Relaxed point defects in Ge4Te3Se (R3m)

Each is one defect in a periodic cell, named by the atoms that it adds and removes. Nearby atoms may have rearranged, and its site needn't be the most stable one. Unless it was free, the lattice is the bulk crystal's, which may come from another functional.

I in place of one Te atom (Ge24ISe6Te17, charge +1), loosely relaxed in r2SCAN+rVV10:
48
Lattice="0 -9.5102 -3.5949 0 0 10.7847 -12.3541 -2.3775 -3.5949" pbc="T T T"
Te -10.306 -10.658 -5.75
Ge -4.129 -9.714 -3.648
Ge -12.327 -9.649 -3.642
Ge -8.217 -9.543 -3.522
Ge -10.14 -5.895 -3.547
Ge -6.284 -5.926 -3.517
Ge -12.347 -2.389 -3.54
Se -12.335 -11.825 -2.296
Se -8.23 -4.734 -2.25
Te -10.318 -8.265 -2.141
Te -6.174 -8.298 -2.145
Te -2.104 -8.287 -2.136
Te -4.139 -4.71 -2.114
Ge -12.193 -7.252 -0.077
Ge -10.15 -10.687 0.042
Ge -8.235 -7.355 -0.04
Ge -6.033 -3.543 0.037
Ge -6.289 -10.695 0.073
Ge -4.145 -7.165 0.066
Ge -10.381 -3.543 0.05
Ge -2.181 -3.545 0.059
Se -8.25 -9.514 1.336
Se -4.133 -2.363 1.326
Te -10.292 -5.924 1.409
Te -6.225 -5.9 1.45
Te -2.079 -5.906 1.433
Te -4.131 -9.492 1.461
Te -8.265 -2.355 1.475
Te -0.043 -2.337 1.471
Ge -4.26 -5.061 3.414
Ge -1.863 -0.941 3.501
Ge -6.057 -8.333 3.62
Ge -2.163 -8.309 3.65
Ge -12.294 -4.889 3.589
Ge -10.402 -8.28 3.677
Ge -8.245 -4.776 3.679
Se -4.156 -7.144 4.875
I -2.12 -3.51 4.872
Se -12.336 -7.086 4.953
Te -0.014 -7.105 5.048
Te -6.181 -3.556 5.034
Te -6.237 -10.65 5.082
Te -8.26 -7.104 5.088
Te -10.335 -3.525 5.061
Ge -8.218 -2.569 7.16
Ge -1.883 -5.902 7.261
Ge -4.181 -2.338 7.304
Te -2.067 -1.14 8.65

I in place of one Te atom (Ge24ISe6Te17, charge -1), relaxed in r2SCAN+rVV10:
48
Lattice="0 -9.5102 -3.5949 0 0 10.7847 -12.3541 -2.3775 -3.5949" pbc="T T T"
Te -10.3 -10.716 -5.82
Ge -4.221 -9.783 -3.789
Ge -10.252 -6.068 -3.656
Ge -6.393 -6.002 -3.632
Ge -8.331 -9.538 -3.471
Se -8.314 -4.839 -2.394
Te -2.16 -8.261 -2.312
Te -4.256 -4.736 -2.186
Te -10.465 -8.355 -2.109
Te -6.264 -8.295 -2.139
Ge -0.142 -7.355 -0.375
Ge -8.195 -7.36 -0.101
Ge -2.081 -3.658 -0.114
Ge -5.97 -3.598 -0.081
Ge -12.183 -7.14 -0.039
Ge -0.041 -0.09 -0.043
Ge -10.088 -10.668 0.122
Ge -6.136 -10.604 0.082
Ge -4.104 -7.136 0.074
Ge -10.717 -3.254 0.544
Se -4.134 -2.409 1.155
Te -0.029 -2.46 1.267
Te -3.844 -9.466 1.418
Se -8.011 -9.414 1.372
Te -2.027 -5.927 1.382
Te -12.31 -9.372 1.505
Te -6.164 -5.871 1.469
Te -10.272 -5.809 1.491
Te -8.316 -2.341 1.556
Se -12.21 -2.425 2.462
Ge -4.161 -5.028 3.407
Ge -5.966 -8.334 3.541
Ge -10.472 -8.295 3.644
Ge -12.314 -4.885 3.608
Ge -2.12 -8.298 3.693
Ge -8.179 -4.759 3.688
Ge -0.977 -0.248 3.839
Se -4.142 -7.078 4.869
I -2.075 -3.416 4.946
Te -8.196 -7.152 4.97
Te -6.298 -10.6 5.098
Te -10.265 -3.545 5.124
Te -6.111 -3.477 5.052
Ge -1.89 -5.824 7.141
Ge -8.279 -2.665 7.075
Ge -4.287 -2.349 7.328
Se -0.027 -4.9 8.644
Te -2.125 -1.115 8.687

I in place of one Te atom (Ge24ISe6Te17, charge -3), loosely relaxed in r2SCAN+rVV10:
48
Lattice="0 -9.5102 -3.5949 0 0 10.7847 -12.3541 -2.3775 -3.5949" pbc="T T T"
Ge -12.253 -11.791 -7.044
Te -10.149 -10.511 -5.671
Se -12.266 -7.073 -4.858
Ge -12.346 -9.591 -3.77
Ge -4.018 -9.773 -3.569
Ge -8.045 -9.687 -3.645
Ge -10.277 -5.886 -3.522
Ge -6.479 -5.907 -3.522
Te -10.196 -8.302 -2.148
Te -6.171 -8.247 -2.087
Te -1.975 -8.09 -2.126
Se -8.115 -4.607 -2.051
Te -4.155 -4.776 -1.786
Ge -12.132 -7.44 -0.298
Ge -8.235 -7.597 -0.19
Ge -10.536 -3.411 -0.23
Ge -10.258 -10.91 -0.11
Ge -6.09 -3.638 -0.028
Ge -4.181 -7.337 0.099
Ge -2.349 -3.725 0.098
Se -8.379 -9.695 1.204
Se -0.037 -9.49 1.223
Te -10.252 -5.925 1.256
Te -4.266 -9.654 1.442
Te -6.291 -6.003 1.409
Se -4.216 -2.364 1.427
Te -2.08 -6.06 1.488
Te -8.315 -2.412 1.46
Te -0.029 -2.237 1.535
Ge -12.119 -4.749 2.941
Ge -4.35 -5.13 3.222
Ge -1.971 -0.796 3.296
Ge -2.24 -8.481 3.524
Ge -6.47 -1.374 3.474
Ge -11.432 -7.698 3.595
Ge -6.144 -8.368 3.734
Ge -8.163 -4.877 3.7
I -2.122 -3.64 4.508
Te -0.071 -7.274 4.82
Se -4.175 -7.181 4.752
Te -10.437 -3.749 4.906
Te -6.167 -3.607 5.023
Te -8.238 -7.081 5.284
Ge -1.271 -4.285 7.34
Ge -8.122 -2.48 7.354
Ge -3.378 -2.729 7.465
Te -6.028 -1.163 8.8
Te -1.957 -0.961 8.996

I in place of one Te atom (Ge24ISe6Te17, charge -2, atomic moments summing to 0.6 μB), loosely relaxed in r2SCAN+rVV10:
48
Lattice="0 -9.5102 -3.5949 0 0 10.7847 -12.3541 -2.3775 -3.5949" pbc="T T T"
Te -10.277 -10.686 -5.862
Ge -4.209 -9.772 -3.791
Ge -10.257 -6.108 -3.717
Ge -6.415 -6 -3.666
Ge -8.245 -9.537 -3.431
Se -8.339 -4.839 -2.416
Te -2.145 -8.26 -2.323
Te -4.258 -4.762 -2.157
Te -10.435 -8.388 -2.14
Te -6.217 -8.267 -2.134
Ge -0.057 -7.387 -0.446
Ge -2.105 -3.691 -0.154
Ge -8.228 -7.318 -0.06
Ge -12.17 -7.176 -0.07
Ge -5.987 -3.531 0.012
Ge -10.132 -10.659 0.138
Ge -6.306 -10.634 0.054
Ge -4.102 -7.165 0.137
Ge -10.747 -3.198 0.437
Te -0.016 -2.499 1.2
Se -4.089 -2.382 1.183
Se -8.068 -9.359 1.419
Te -2.009 -5.937 1.371
Te -10.305 -5.801 1.447
Te -12.326 -9.369 1.509
Te -6.186 -5.854 1.504
Te -3.949 -9.434 1.555
Te -8.15 -2.243 1.704
Se -12.18 -2.412 2.442
Ge -4.161 -5.047 3.41
Ge -5.921 -8.389 3.471
Ge -2.183 -8.368 3.618
Ge -10.458 -8.27 3.567
Ge -12.301 -4.873 3.583
Ge -8.188 -4.827 3.691
Ge -0.863 -0.276 3.779
Se -4.155 -7.085 4.863
I -2.054 -3.405 4.909
Se -12.342 -7.279 5.023
Te -8.198 -7.176 4.997
Te -6.124 -3.519 5.022
Te -6.26 -10.636 5.066
Te -10.28 -3.54 5.135
Ge -1.894 -5.834 7.144
Ge -8.275 -2.687 7.054
Ge -4.253 -2.404 7.326
Te -2.115 -1.151 8.677
Ge -0.005 -0.102 10.72

I in place of one Te atom (Ge24ISe6Te17, charge +1), relaxed in HSE06:
48
Lattice="0 -9.5102 -3.5949 0 0 10.7847 -12.3541 -2.3775 -3.5949" pbc="T T T"
Te -10.376 -10.6 -5.615
Ge -4.032 -9.771 -3.783
Ge -12.219 -9.714 -3.781
Ge -9.962 -5.994 -3.745
Ge -8.347 -9.479 -3.382
Ge -0.118 -9.447 -3.409
Ge -6.266 -5.918 -3.425
Se -12.298 -11.844 -2.375
Se -8.198 -4.754 -2.321
Te -10.412 -8.205 -2.112
Te -2.191 -8.202 -2.132
Te -6.25 -8.249 -2.005
Te -4.156 -4.707 -2.039
Ge -9.992 -10.779 -0.152
Ge -8.144 -7.433 -0.185
Ge -5.866 -3.629 -0.16
Ge -6.273 -10.705 0.149
Ge -10.369 -3.536 0.128
Ge -2.171 -3.545 0.133
Ge -4.281 -7.126 0.186
Se -8.215 -9.542 1.25
Se -4.095 -2.379 1.246
Te -6.334 -5.853 1.447
Te -4.174 -9.502 1.538
Te -2.164 -5.884 1.538
Te -8.288 -2.343 1.549
Te -0.049 -2.313 1.522
Te -10.39 -5.868 1.552
Ge -4.163 -5.133 3.258
Ge -1.695 -1.018 3.29
Ge -5.895 -8.432 3.414
Ge -12.194 -4.955 3.446
Ge -0.002 -4.789 3.649
Ge -10.374 -8.27 3.749
Ge -2.155 -8.307 3.728
Ge -8.351 -4.719 3.815
Se -4.13 -7.167 4.791
Se -12.295 -7.103 4.863
I -2.202 -3.458 4.906
Te -6.319 -10.604 5.072
Te -0.055 -7.076 5.132
Te -10.417 -3.474 5.063
Te -8.265 -7.093 5.165
Te -6.252 -3.505 5.188
Ge -8.114 -2.642 7.022
Ge -1.722 -5.978 7.065
Ge -4.271 -2.31 7.418
Te -2.142 -1.091 8.786

I in place of one Te atom (Ge24ISe6Te17, charge -1), relaxed in HSE06:
48
Lattice="0 -9.5102 -3.5949 0 0 10.7847 -12.3541 -2.3775 -3.5949" pbc="T T T"
Te -10.303 -10.656 -5.804
Ge -12.264 -9.774 -4.124
Ge -4.093 -9.831 -3.885
Ge -10.147 -6.091 -3.757
Ge -6.374 -6.012 -3.572
Ge -8.425 -9.491 -3.445
Se -8.273 -4.848 -2.419
Te -2.208 -8.257 -2.275
Te -10.529 -8.336 -2.172
Te -4.251 -4.763 -2.153
Te -6.31 -8.297 -2.059
Ge -8.151 -7.436 -0.221
Ge -5.894 -3.648 -0.237
Ge -10.054 -10.734 0.024
Ge -2.081 -3.614 -0.028
Ge -0.104 -0.065 0.034
Ge -12.312 -7.071 0.056
Ge -6.193 -10.608 0.184
Ge -4.152 -7.103 0.155
Ge -10.688 -3.23 0.65
Se -4.119 -2.446 1.095
Se -8.057 -9.424 1.346
Te -0.025 -2.441 1.284
Te -6.246 -5.847 1.418
Te -3.983 -9.459 1.512
Te -2.062 -5.889 1.52
Te -10.356 -5.769 1.628
Te -8.36 -2.31 1.597
Se -12.272 -2.424 2.467
Ge -4.102 -5.079 3.238
Ge -5.844 -8.402 3.371
Ge -12.24 -4.942 3.58
Ge -10.433 -8.229 3.66
Ge -2.116 -8.246 3.736
Ge -0.775 -0.265 3.722
Ge -8.305 -4.76 3.776
Se -4.165 -7.075 4.787
Se -12.346 -7.296 5.03
Te -8.255 -7.144 5.028
I -2.121 -3.407 4.977
Te -6.287 -10.563 5.053
Te -0.019 -6.994 5.108
Te -10.316 -3.502 5.164
Te -6.182 -3.464 5.159
Ge -8.138 -2.714 6.994
Ge -1.801 -5.918 7.101
Ge -4.311 -2.354 7.359
Te -2.13 -1.072 8.736

I in place of one Te atom (Ge24ISe6Te17, charge -2, atomic moments summing to 0.6 μB), relaxed in HSE06:
48
Lattice="0 -9.5102 -3.5949 0 0 10.7847 -12.3541 -2.3775 -3.5949" pbc="T T T"
Te -10.308 -10.67 -5.844
Ge -12.293 -9.837 -4.154
Ge -4.081 -9.828 -3.912
Ge -10.203 -6.148 -3.781
Ge -6.413 -5.996 -3.586
Ge -8.333 -9.51 -3.336
Se -8.325 -4.865 -2.427
Te -2.179 -8.244 -2.323
Te -10.514 -8.382 -2.175
Te -4.283 -4.752 -2.146
Te -6.257 -8.255 -2.03
Ge -8.123 -7.42 -0.173
Ge -5.906 -3.626 -0.212
Ge -2.089 -3.633 -0.068
Ge -10.047 -10.748 0.036
Ge -12.27 -7.075 0.041
Ge -0.069 -0.06 -0.013
Ge -6.31 -10.678 0.122
Ge -4.118 -7.121 0.201
Ge -10.726 -3.156 0.522
Se -4.094 -2.434 1.084
Te -0.041 -2.453 1.239
Se -8.033 -9.39 1.401
Te -6.217 -5.837 1.436
Te -2.038 -5.868 1.532
Te -3.974 -9.439 1.578
Te -10.358 -5.743 1.567
Te -8.195 -2.243 1.769
Se -12.21 -2.406 2.451
Ge -5.852 -8.416 3.334
Ge -4.078 -5.069 3.266
Ge -12.207 -4.939 3.531
Ge -10.438 -8.236 3.609
Ge -2.167 -8.277 3.683
Ge -0.821 -0.31 3.739
Ge -8.3 -4.82 3.772
Se -4.155 -7.051 4.795
I -2.097 -3.378 4.948
Te -6.294 -10.578 5.021
Se -12.323 -7.309 5.005
Te -8.26 -7.179 5.053
Te -0.029 -6.981 5.103
Te -6.196 -3.52 5.122
Te -10.313 -3.531 5.161
Ge -1.791 -5.918 7.048
Ge -8.157 -2.743 6.982
Ge -4.313 -2.363 7.344
Te -2.141 -1.102 8.704

I in place of one Te atom (Ge24ISe6Te17, atomic moments summing to 0.6 μB), relaxed in HSE06:
48
Lattice="0 -9.5102 -3.5949 0 0 10.7847 -12.3541 -2.3775 -3.5949" pbc="T T T"
Te -10.339 -10.667 -5.78
Ge -12.238 -9.675 -4.12
Ge -4.095 -9.833 -3.876
Ge -10.186 -6.045 -3.756
Ge -6.407 -6.001 -3.55
Ge -8.455 -9.49 -3.507
Se -8.302 -4.83 -2.405
Te -2.221 -8.264 -2.287
Te -10.562 -8.343 -2.233
Te -6.333 -8.311 -2.08
Te -4.288 -4.776 -2.129
Ge -8.106 -7.452 -0.207
Ge -5.911 -3.654 -0.216
Ge -9.982 -10.708 0.032
Ge -2.128 -3.621 -0.024
Ge -0.158 -0.07 0.018
Ge -6.124 -10.617 0.2
Ge -4.166 -7.136 0.161
Ge -10.586 -3.322 0.71
Se -4.12 -2.447 1.111
Te -0.06 -2.445 1.302
Se -8.013 -9.449 1.353
Te -6.269 -5.881 1.417
Te -3.976 -9.477 1.531
Te -2.091 -5.887 1.522
Te -8.338 -2.294 1.605
Te -10.332 -5.814 1.653
Se -12.255 -2.361 2.425
Ge -4.129 -5.101 3.239
Ge -5.844 -8.41 3.356
Ge -12.211 -4.849 3.57
Ge -0.556 -0.233 3.647
Ge -2.14 -8.251 3.743
Ge -10.461 -8.246 3.699
Ge -0.018 -4.704 3.665
Ge -8.293 -4.782 3.784
Se -4.185 -7.081 4.794
Te -6.279 -10.577 5.049
Te -8.283 -7.153 5.037
I -2.104 -3.38 4.964
Te -0.034 -6.992 5.116
Te -10.282 -3.482 5.162
Te -6.162 -3.48 5.17
Ge -8.103 -2.702 7
Ge -1.833 -5.929 7.07
Ge -4.335 -2.392 7.359
Se -0.025 -4.838 8.569
Te -2.142 -1.092 8.727

I in place of one Te atom (Ge24ISe6Te17, charge -3), relaxed in HSE06:
48
Lattice="0 -9.5102 -3.5949 0 0 10.7847 -12.3541 -2.3775 -3.5949" pbc="T T T"
Ge -12.345 -11.683 -6.962
Te -10.254 -10.409 -5.654
Se -12.234 -7.068 -4.816
Ge -12.234 -9.634 -3.863
Ge -3.976 -9.788 -3.596
Ge -8.176 -9.699 -3.597
Ge -10.132 -6.017 -3.626
Ge -6.433 -5.97 -3.492
Te -10.229 -8.327 -2.125
Te -2.062 -8.065 -2.051
Se -7.991 -4.625 -2.062
Te -6.232 -8.306 -2.04
Te -4.093 -4.79 -1.761
Ge -12.209 -7.363 -0.276
Ge -10.195 -10.923 -0.232
Ge -8.193 -7.579 -0.239
Ge -10.526 -3.385 -0.221
Ge -5.991 -3.688 -0.107
Ge -4.304 -7.308 0.12
Ge -2.299 -3.662 0.156
Se -8.37 -9.691 1.163
Se -0.013 -9.478 1.206
Te -10.312 -5.863 1.231
Te -6.363 -5.975 1.4
Te -8.357 -2.46 1.437
Se -4.171 -2.364 1.409
Te -4.356 -9.656 1.491
Te -2.154 -6.057 1.498
Te -0.066 -2.2 1.52
Ge -12.15 -4.711 2.883
Ge -4.255 -5.23 3.112
Ge -1.859 -0.854 3.194
Ge -5.994 -8.536 3.487
Ge -2.141 -8.443 3.592
Ge -11.479 -7.683 3.63
Ge -6.458 -1.358 3.597
Ge -8.264 -4.835 3.826
I -2.217 -3.651 4.589
Se -4.17 -7.265 4.654
Te -0.042 -7.218 4.827
Te -10.521 -3.697 4.868
Te -6.266 -3.569 5.196
Te -8.249 -7.049 5.381
Ge -7.951 -2.593 7.235
Ge -1.283 -4.211 7.388
Ge -3.426 -2.675 7.537
Te -6.011 -1.194 8.755
Te -1.939 -0.955 9.061
